Relaxed crystal structures

ScBi3As4 (P4/mmm), relaxed in r2SCAN+rVV10:
{"group": "P4/mmm", "cell": {"a": 3.705, "c": 13.909}, "sites": [["Sc", "1a", 0, 0, 0], ["Bi", "1b", 0, 0, 0.5], ["Bi", "2g", 0, 0, 0.256], ["As", "2h", 0.5, 0.5, 0.0872], ["As", "2h", 0.5, 0.5, 0.3558]]}

ScBi3As4 (R-3m), relaxed in r2SCAN+rVV10:
{"group": "R-3m", "cell": {"a": 4.135, "c": 40.649}, "sites": [["Sc", "3a", 0, 0, 0], ["Bi", "3b", 0, 0, 0.5], ["Bi", "6c", 0, 0, 0.2526], ["As", "6c", 0, 0, 0.1237], ["As", "6c", 0, 0, 0.3696]]}

BiAs (Fm-3m), relaxed in r2SCAN+rVV10:
{"group": "Fm-3m", "cell": {"a": 5.962}, "sites": [["Bi", "4a", 0, 0, 0], ["As", "4b", 0.5, 0.5, 0.5]]}

ScBi3As4 (Pmn21), relaxed in r2SCAN+rVV10:
{"group": "Pmn2_1", "cell": {"a": 4.132, "b": 23.343, "c": 4.237}, "sites": [["Sc", "2a", 0, 0.0566, 0], ["As", "2a", 0, 0.9421, 0.0061], ["Bi", "2a", 0, 0.8193, 0.1051], ["As", "2a", 0, 0.1762, 1.0465], ["Bi", "2a", 0, 0.3082, 0.1087], ["As", "2a", 0, 0.6908, 1.0495], ["Bi", "2a", 0, 0.5641, 1.1135], ["As", "2a", 0, 0.4353, 0.0546]]}

ScBi3As4 (P3m1), relaxed in r2SCAN+rVV10:
{"group": "P3m1", "cell": {"a": 4.086, "c": 128.821}, "sites": [["As", "1a", 0, 0, 0], ["Sc", "1b", "1/3", "2/3", 0.011], ["As", "1c", "2/3", "1/3", 0.0229], ["Sc", "1a", 0, 0, 0.0344], ["As", "1b", "1/3", "2/3", 0.0462], ["Sc", "1c", "2/3", "1/3", 0.0578], ["As", "1a", 0, 0, 0.0695], ["Sc", "1b", "1/3", "2/3", 0.0812], ["As", "1c", "2/3", "1/3", 0.0929], ["Sc", "1a", 0, 0, 0.1046], ["As", "1b", "1/3", "2/3", 0.1163], ["Sc", "1c", "2/3", "1/3", 0.1279], ["As", "1a", 0, 0, 0.1396], ["Sc", "1b", "1/3", "2/3", 0.1511], ["As", "1c", "2/3", "1/3", 0.163], ["Sc", "1a", 0, 0, 0.1743], ["As", "1b", "1/3", "2/3", 0.1865], ["Sc", "1c", "2/3", "1/3", 0.1973], ["As", "1a", 0, 0, 0.2101], ["Bi", "1b", "1/3", "2/3", 0.2235], ["As", "1c", "2/3", "1/3", 0.2385], ["Bi", "1a", 0, 0, 0.2514], ["As", "1b", "1/3", "2/3", 0.2674], ["Bi", "1c", "2/3", "1/3", 0.2798], ["As", "1a", 0, 0, 0.2966], ["Bi", "1b", "1/3", "2/3", 0.3086], ["As", "1c", "2/3", "1/3", 0.326], ["Bi", "1a", 0, 0, 0.3377], ["As", "1b", "1/3", "2/3", 0.3554], ["Bi", "1c", "2/3", "1/3", 0.367], ["As", "1a", 0, 0, 0.3848], ["Bi", "1b", "1/3", "2/3", 0.3964], ["As", "1c", "2/3", "1/3", 0.4143], ["Bi", "1a", 0, 0, 0.4259], ["As", "1b", "1/3", "2/3", 0.4438], ["Bi", "1c", "2/3", "1/3", 0.4553], ["As", "1a", 0, 0, 0.4733], ["Bi", "1b", "1/3", "2/3", 0.4848], ["As", "1c", "2/3", "1/3", 0.5028], ["Bi", "1a", 0, 0, 0.5143], ["As", "1b", "1/3", "2/3", 0.5323], ["Bi", "1c", "2/3", "1/3", 0.5438], ["As", "1a", 0, 0, 0.5618], ["Bi", "1b", "1/3", "2/3", 0.5733], ["As", "1c", "2/3", "1/3", 0.5913], ["Bi", "1a", 0, 0, 0.6028], ["As", "1b", "1/3", "2/3", 0.6208], ["Bi", "1c", "2/3", "1/3", 0.6323], ["As", "1a", 0, 0, 0.6503], ["Bi", "1b", "1/3", "2/3", 0.6618], ["As", "1c", "2/3", "1/3", 0.6797], ["Bi", "1a", 0, 0, 0.6913], ["As", "1b", "1/3", "2/3", 0.7092], ["Bi", "1c", "2/3", "1/3", 0.7207], ["As", "1a", 0, 0, 0.7387], ["Bi", "1b", "1/3", "2/3", 0.7502], ["As", "1c", "2/3", "1/3", 0.7681], ["Bi", "1a", 0, 0, 0.7796], ["As", "1b", "1/3", "2/3", 0.7975], ["Bi", "1c", "2/3", "1/3", 0.809], ["As", "1a", 0, 0, 0.8268], ["Bi", "1b", "1/3", "2/3", 0.8384], ["As", "1c", "2/3", "1/3", 0.8561], ["Bi", "1a", 0, 0, 0.8677], ["As", "1b", "1/3", "2/3", 0.8853], ["Bi", "1c", "2/3", "1/3", 0.897], ["As", "1a", 0, 0, 0.9144], ["Bi", "1b", "1/3", "2/3", 0.9262], ["As", "1c", "2/3", "1/3", 0.9434], ["Bi", "1a", 0, 0, 0.9555], ["As", "1b", "1/3", "2/3", 0.9717], ["Bi", "1c", "2/3", "1/3", 0.9843]]}

ScBi3As4 (Pm), relaxed in r2SCAN+rVV10:
{"group": "Pm", "cell": {"a": 7.366, "b": 4.055, "c": 70.289, "beta": 90.34}, "sites": [["Sc", "1a", 0, 0, 0], ["Sc", "1a", 0.5015, 0, -0.0001], ["As", "1b", 0.2517, 0.5, -0.0037], ["As", "1b", 0.7495, 0.5, -0.0029], ["As", "1a", 0.0029, 0, 0.0372], ["As", "1a", 0.5023, 0, 0.0373], ["Sc", "1b", 0.253, 0.5, 0.0371], ["Sc", "1b", 0.7523, 0.5, 0.0371], ["Sc", "1a", 0.005, 0, 0.076], ["Sc", "1a", 0.5049, 0, 0.0763], ["As", "1b", 0.2548, 0.5, 0.0757], ["As", "1b", 0.7546, 0.5, 0.0757], ["As", "1a", 0.0074, 0, 0.1143], ["As", "1a", 0.5077, 0, 0.1149], ["Sc", "1b", 0.2578, 0.5, 0.1148], ["Sc", "1b", 0.7573, 0.5, 0.1146], ["Sc", "1a", 0.0123, 0, 0.1527], ["Sc", "1a", 0.5109, 0, 0.1535], ["As", "1b", 0.2583, 0.5, 0.1538], ["As", "1b", 0.7638, 0.5, 0.1535], ["As", "1a", 0.0189, 0, 0.1924], ["As", "1b", 0.5296, 0.5, 0.1899], ["Bi", "1a", 0.3517, 0, 0.2113], ["Bi", "1b", 0.8502, 0.5, 0.2124], ["As", "1a", 0.6867, 0, 0.2449], ["As", "1b", 0.1891, 0.5, 0.2441], ["Bi", "1a", 1.0196, 0, 0.265], ["Bi", "1b", 0.5187, 0.5, 0.2655], ["As", "1a", 0.3442, 0, 0.2978], ["As", "1b", 0.8446, 0.5, 0.2977], ["Bi", "1a", 0.6774, 0, 0.3184], ["Bi", "1b", 0.1773, 0.5, 0.3185], ["As", "1a", 0.9978, 0, 0.3508], ["As", "1b", 0.4978, 0.5, 0.3508], ["Bi", "1a", 0.3318, 0, 0.3716], ["Bi", "1b", 0.8317, 0.5, 0.3715], ["As", "1a", 0.6495, 0, 0.4039], ["As", "1b", 0.1495, 0.5, 0.4039], ["Bi", "1a", 0.9841, 0, 0.4246], ["Bi", "1b", 0.484, 0.5, 0.4246], ["As", "1a", 0.3005, 0, 0.4569], ["As", "1b", 0.8005, 0.5, 0.4569], ["Bi", "1a", 0.6353, 0, 0.4777], ["Bi", "1b", 0.1353, 0.5, 0.4777], ["As", "1a", 0.9512, 0, 0.51], ["As", "1b", 0.4512, 0.5, 0.51], ["Bi", "1a", 0.2861, 0, 0.5307], ["Bi", "1b", 0.786, 0.5, 0.5307], ["As", "1a", 0.6017, 0, 0.563], ["As", "1b", 0.1017, 0.5, 0.563], ["Bi", "1a", 0.9365, 0, 0.5838], ["Bi", "1b", 0.4365, 0.5, 0.5838], ["As", "1a", 0.2521, 0, 0.6161], ["As", "1b", 0.7521, 0.5, 0.6161], ["Bi", "1a", 0.5868, 0, 0.6368], ["Bi", "1b", 0.0868, 0.5, 0.6368], ["As", "1a", 0.9025, 0, 0.6692], ["As", "1b", 0.4025, 0.5, 0.6692], ["Bi", "1a", 0.237, 0, 0.6899], ["Bi", "1b", 0.737, 0.5, 0.6899], ["As", "1a", 0.5534, 0, 0.7223], ["As", "1b", 0.0534, 0.5, 0.7223], ["Bi", "1a", 0.8874, 0, 0.743], ["Bi", "1b", 0.3873, 0.5, 0.743], ["As", "1a", 0.2047, 0, 0.7754], ["As", "1b", 0.7048, 0.5, 0.7754], ["Bi", "1a", 0.5383, 0, 0.7961], ["Bi", "1b", 0.0377, 0.5, 0.7961], ["As", "1a", 0.857, 0, 0.8286], ["As", "1b", 0.3573, 0.5, 0.8285], ["Bi", "1a", 0.1899, 0, 0.8491], ["Bi", "1b", 0.6883, 0.5, 0.8493], ["As", "1a", 0.5108, 0, 0.8819], ["As", "1b", 0.0121, 0.5, 0.8816], ["Bi", "1a", 0.8432, 0, 0.902], ["Bi", "1b", 0.3401, 0.5, 0.9029], ["As", "1a", 0.1715, 0, 0.9352], ["As", "1b", 0.6687, 0.5, 0.9347], ["Bi", "1a", 0.502, 0, 0.9548], ["Bi", "1b", -0.0055, 0.5, 0.9569]]}

ScBi3As4 (Pm), relaxed in r2SCAN+rVV10:
{"group": "Pm", "cell": {"a": 7.16, "b": 4.125, "c": 8.345, "beta": 124.53}, "sites": [["Sc", "1a", 0, 0, 0], ["Bi", "1a", 0.0241, 0, 0.5151], ["Bi", "1b", 0.5388, 0.5, 0.5466], ["Bi", "1b", 0.536, 0.5, 0.0519], ["As", "1b", 0.0091, 0.5, 0.2368], ["As", "1b", 0.0124, 0.5, 0.77], ["As", "1a", 0.4754, 0, 0.2479], ["As", "1a", 0.5152, 0, 0.7673]]}

ScBi3As4 (Pc), relaxed in r2SCAN+rVV10:
{"group": "Pc", "cell": {"a": 70.513, "b": 4.057, "c": 7.356, "beta": 90.37}, "sites": [["Sc", "2a", -0.001, -0.0021, 0], ["As", "2a", -0.0043, 0.5004, 0.25], ["As", "2a", 0.0362, 0, 0.0026], ["Sc", "2a", 0.0361, 0.5004, 0.2526], ["Sc", "2a", 0.075, 0.0003, 0.005], ["As", "2a", 0.0745, 0.5, 0.2549], ["As", "2a", 0.1133, 0.0006, 0.0074], ["Sc", "2a", 0.1136, 0.5006, 0.2576], ["Sc", "2a", 0.1518, 0.0098, 0.011], ["As", "2a", 0.1523, 0.5013, 0.2597], ["As", "2a", 0.1908, 0.2297, 0.0141], ["Bi", "2a", 0.2112, 0.2646, 0.344], ["As", "2a", 0.2443, 0.2456, 0.672], ["Bi", "2a", 0.2649, 0.2543, 0.0045], ["As", "2a", 0.2975, 0.2498, 0.3275], ["Bi", "2a", 0.3182, 0.2506, 0.6609], ["As", "2a", 0.3506, 0.25, 0.9815], ["Bi", "2a", 0.3712, 0.2502, 0.3155], ["As", "2a", 0.4036, 0.25, 0.6348], ["Bi", "2a", 0.4242, 0.25, 0.969], ["As", "2a", 0.4565, 0.2499, 0.2874], ["Bi", "2a", 0.4772, 0.2501, 0.6219], ["As", "2a", 0.5095, 0.25, 0.9398], ["Bi", "2a", 0.5302, 0.25, 0.2743], ["As", "2a", 0.5625, 0.25, 0.5923], ["Bi", "2a", 0.5831, 0.25, 0.9267], ["As", "2a", 0.6154, 0.25, 0.245], ["Bi", "2a", 0.6361, 0.25, 0.5793], ["As", "2a", 0.6684, 0.25, 0.8974], ["Bi", "2a", 0.6891, 0.25, 0.2315], ["As", "2a", 0.7214, 0.2499, 0.55], ["Bi", "2a", 0.7421, 0.25, 0.8837], ["As", "2a", 0.7745, 0.2499, 0.2031], ["Bi", "2a", 0.7951, 0.25, 0.5361], ["As", "2a", 0.8276, 0.2501, 0.8567], ["Bi", "2a", 0.8482, 0.2497, 0.1888], ["As", "2a", 0.8809, 0.252, 0.5113], ["Bi", "2a", 0.9015, 0.248, 0.8424], ["As", "2a", 0.9344, 0.2582, 0.1675], ["Bi", "2a", 0.955, 0.2432, 0.4976]]}

ScBi3As4 (P3m1), relaxed in r2SCAN+rVV10:
{"group": "P3m1", "cell": {"a": 4.087, "c": 143.314}, "sites": [["As", "1a", 0, 0, 0], ["Sc", "1b", "1/3", "2/3", 0.0097], ["As", "1c", "2/3", "1/3", 0.0204], ["Sc", "1a", 0, 0, 0.0307], ["As", "1b", "1/3", "2/3", 0.0413], ["Sc", "1c", "2/3", "1/3", 0.0517], ["As", "1a", 0, 0, 0.0622], ["Sc", "1b", "1/3", "2/3", 0.0727], ["As", "1c", "2/3", "1/3", 0.0833], ["Sc", "1a", 0, 0, 0.0938], ["As", "1b", "1/3", "2/3", 0.1043], ["Sc", "1c", "2/3", "1/3", 0.1148], ["As", "1a", 0, 0, 0.1253], ["Sc", "1b", "1/3", "2/3", 0.1357], ["As", "1c", "2/3", "1/3", 0.1463], ["Sc", "1a", 0, 0, 0.1566], ["As", "1b", "1/3", "2/3", 0.1673], ["Sc", "1c", "2/3", "1/3", 0.1774], ["As", "1a", 0, 0, 0.1884], ["Sc", "1b", "1/3", "2/3", 0.1981], ["As", "1c", "2/3", "1/3", 0.2096], ["Bi", "1a", 0, 0, 0.2216], ["As", "1b", "1/3", "2/3", 0.2351], ["Bi", "1c", "2/3", "1/3", 0.2467], ["As", "1a", 0, 0, 0.261], ["Bi", "1b", "1/3", "2/3", 0.2722], ["As", "1c", "2/3", "1/3", 0.2873], ["Bi", "1a", 0, 0, 0.298], ["As", "1b", "1/3", "2/3", 0.3137], ["Bi", "1c", "2/3", "1/3", 0.3242], ["As", "1a", 0, 0, 0.3401], ["Bi", "1b", "1/3", "2/3", 0.3506], ["As", "1c", "2/3", "1/3", 0.3666], ["Bi", "1a", 0, 0, 0.377], ["As", "1b", "1/3", "2/3", 0.3931], ["Bi", "1c", "2/3", "1/3", 0.4034], ["As", "1a", 0, 0, 0.4195], ["Bi", "1b", "1/3", "2/3", 0.4299], ["As", "1c", "2/3", "1/3", 0.446], ["Bi", "1a", 0, 0, 0.4564], ["As", "1b", "1/3", "2/3", 0.4725], ["Bi", "1c", "2/3", "1/3", 0.4829], ["As", "1a", 0, 0, 0.4991], ["Bi", "1b", "1/3", "2/3", 0.5094], ["As", "1c", "2/3", "1/3", 0.5256], ["Bi", "1a", 0, 0, 0.5359], ["As", "1b", "1/3", "2/3", 0.5521], ["Bi", "1c", "2/3", "1/3", 0.5624], ["As", "1a", 0, 0, 0.5786], ["Bi", "1b", "1/3", "2/3", 0.5889], ["As", "1c", "2/3", "1/3", 0.6051], ["Bi", "1a", 0, 0, 0.6155], ["As", "1b", "1/3", "2/3", 0.6316], ["Bi", "1c", "2/3", "1/3", 0.642], ["As", "1a", 0, 0, 0.6581], ["Bi", "1b", "1/3", "2/3", 0.6685], ["As", "1c", "2/3", "1/3", 0.6846], ["Bi", "1a", 0, 0, 0.695], ["As", "1b", "1/3", "2/3", 0.7111], ["Bi", "1c", "2/3", "1/3", 0.7215], ["As", "1a", 0, 0, 0.7376], ["Bi", "1b", "1/3", "2/3", 0.7479], ["As", "1c", "2/3", "1/3", 0.7641], ["Bi", "1a", 0, 0, 0.7744], ["As", "1b", "1/3", "2/3", 0.7905], ["Bi", "1c", "2/3", "1/3", 0.8009], ["As", "1a", 0, 0, 0.8169], ["Bi", "1b", "1/3", "2/3", 0.8273], ["As", "1c", "2/3", "1/3", 0.8433], ["Bi", "1a", 0, 0, 0.8537], ["As", "1b", "1/3", "2/3", 0.8696], ["Bi", "1c", "2/3", "1/3", 0.8801], ["As", "1a", 0, 0, 0.8959], ["Bi", "1b", "1/3", "2/3", 0.9064], ["As", "1c", "2/3", "1/3", 0.9221], ["Bi", "1a", 0, 0, 0.9327], ["As", "1b", "1/3", "2/3", 0.948], ["Bi", "1c", "2/3", "1/3", 0.9589], ["As", "1a", 0, 0, 0.9734], ["Bi", "1b", "1/3", "2/3", 0.9851]]}

ScBi3As4 (C2), relaxed in r2SCAN+rVV10:
{"group": "C2", "cell": {"a": 7.128, "b": 4.222, "c": 54.025, "beta": 92.26}, "sites": [["Sc", "4c", 0.0245, 0, 0.0821], ["Sc", "4c", 0.1586, 0.4944, 0.9727], ["Bi", "4c", 0.034, 0.6052, 0.5974], ["Bi", "4c", 0.0871, 0.1003, 0.2728], ["Bi", "4c", 0.1022, 0.5938, 0.792], ["Bi", "4c", 0.1553, 0.106, 0.4675], ["Bi", "4c", 0.2087, 0.5771, 0.1431], ["Bi", "4c", 0.2234, 0.1036, 0.6623], ["As", "2a", 0, 0.9943, 0], ["As", "2b", 0, 0.5404, 0.5], ["As", "4c", 0.0548, 0.0243, 0.1753], ["As", "4c", 0.0677, 0.5373, 0.6948], ["As", "4c", 0.1216, 0.0392, 0.3701], ["As", "4c", 0.1307, 0.4903, 0.8908], ["As", "4c", 0.1827, 0.4944, 0.055], ["As", "4c", 0.1892, 0.0402, 0.5649], ["As", "4c", 0.2431, 0.5333, 0.2402]]}
